Relaxed point defects in Zn2CdMgSe4 (I-4)

Each is one defect in a periodic cell, named by the atoms that it adds and removes. Nearby atoms may have rearranged, and its site needn't be the most stable one. Unless it was free, the lattice is the bulk crystal's, which may come from another functional.

One Se vacancy (Cd8Mg8Se31Zn16), relaxed in HSE06:
63
Lattice="-11.781 0 0 0 -11.781 0 5.8905 5.8905 11.6753" pbc="T T T"
Zn -11.494 -11.596 0.045
Zn -5.969 -5.982 0.022
Cd -2.886 -2.9 0.029
Cd -9.364 -9.464 0.327
Se -7.4 -7.496 1.379
Se -4.564 -4.448 1.446
Se -7.255 -1.436 1.448
Se -1.22 -1.315 1.442
Se -4.554 -10.351 1.483
Se -1.393 -7.309 1.463
Se -10.423 -4.449 1.482
Mg -8.884 0.066 2.738
Mg -8.794 -5.918 2.836
Zn -5.947 -8.798 2.861
Mg -2.994 -5.858 2.911
Zn -5.901 -2.941 2.897
Zn 0.011 -2.91 2.889
Mg -2.931 -0.001 2.86
Zn -0.264 -8.532 3.186
Se -4.401 -7.5 4.327
Se -7.412 -4.305 4.315
Se -1.495 -4.283 4.313
Se -4.375 -1.578 4.306
Se 1.528 -1.516 4.276
Se -7.46 1.585 4.277
Se 1.532 -7.455 4.357
Se -1.51 1.566 4.366
Cd -5.886 -5.878 5.815
Zn -8.833 -2.913 5.8
Zn -2.952 -2.945 5.813
Cd -5.912 0.017 5.779
Cd 0.017 -5.829 5.862
Cd 0.03 -0.022 5.873
Zn -2.99 2.928 5.867
Zn 2.953 2.914 5.852
Se -7.472 -7.396 7.311
Se -1.568 -7.408 7.293
Se -4.292 -4.386 7.307
Se 1.612 -4.342 7.349
Se -7.472 -1.493 7.305
Se -1.595 -1.52 7.319
Se -4.317 1.459 7.349
Se 1.598 1.503 7.349
Zn -2.891 -5.887 8.735
Mg -5.866 -2.913 8.746
Zn 2.991 -5.875 8.77
Mg -0.044 -2.957 8.804
Zn -2.975 -0.089 8.819
Zn 2.959 -0.012 8.775
Mg -5.891 2.945 8.759
Mg 0.002 2.946 8.774
Se -1.513 -4.517 10.234
Se 4.535 -4.525 10.212
Se 1.44 -1.367 10.193
Se -1.441 1.32 10.171
Se 4.467 1.35 10.203
Se -4.412 4.545 10.155
Se 1.471 4.543 10.182
Se -4.403 -1.495 10.303
Zn -0.016 -5.876 11.622
Zn -5.83 -0.019 11.639
Cd -2.941 2.923 11.64
Cd 2.928 -2.997 11.65
